Computed properties of Ba6BiSb2Br3 (C2/m)

Ba6BiSb2Br3 was built from Ba2SbBr (R-3m; itself a constructed crystal) by replacing 33.3% of the Sb by Bi in an ordered pattern.

Structure relaxed by r2SCAN in our DFT code. Also run on that structure: the hybrid HSE06 (our DFT code). Relaxed separately: PBEsol (our DFT code) and r2SCAN+SOC (our DFT code).

Computing times, on virtual CPUs of a shared Intel Xeon server
Method | k-points | One run
r2SCAN (our DFT code) | 4×4×4 | 3.6 min on 1 CPU
PBEsol (our DFT code) | 4×4×4 | 2.4 min on 1 CPU
r2SCAN+SOC (our DFT code) | 4×4×4 | 2.3 min on 4 CPUs
HSE06 (our DFT code) | 2×2×2 | 1.7 min on 1 CPU
DD-RSH-CAM (VASP) | 2×2×2 | not given
One run is the wall time to compute the 12-atom cell from scratch, at fixed geometry with those k-points, plus any analysis of its bands, orbitals and charges, which differs between methods. One run of DD-RSH-CAM (VASP) leaves out the run for its permittivity.

The formation energy's elemental references include the Br2 molecule.

Property | Method and value
Band gap (eV) | r2SCAN gives 1.20, HSE06 gives 1.49, PBEsol gives 0.76, r2SCAN+SOC gives 0.90
Formation energy (eV/atom) | r2SCAN gives −1.818, PBEsol gives −1.562, r2SCAN+SOC gives −1.814
Volume per atom (Å³) | r2SCAN gives 43.09, PBEsol gives 40.75, r2SCAN+SOC gives 43.03
Bulk modulus (GPa) | PBEsol gives 22
Harmonic-mean hole mass (m_e) | r2SCAN+SOC gives 0.61
Shear modulus (GPa) | PBEsol gives 13
Debye temperature from elasticity (K) | PBEsol gives 152

In r2SCAN the gap is indirect; the valence edge is mainly Sb p and Bi p; the conduction edge is mainly Ba d. OFR2 in the program VASP has no result, as it failed a test of convergence.

At 0 K, r2SCAN finds no imaginary vibration at the zone centre.

The crystal is monoclinic (C2/m). Its primitive cell in POSCAR format:
Ba6BiSb2Br3
1.0
2.5218 1.4559 7.8247
-7.5653 -4.3678 0
7.5653 -4.3678 0
Br Bi Sb Ba
3 1 2 6
Direct
0.5 0.8329 0.6657
0.5 0.1671 0.3343
0.5 0.5 0
0 0 0
0 0.3335 0.6669
0 0.6665 0.3331
0.766 0.2584 0
0.7668 0.5859 0.6636
0.7668 0.9223 0.3364
0.2332 0.4141 0.3364
0.234 0.7416 0
0.2332 0.0777 0.6636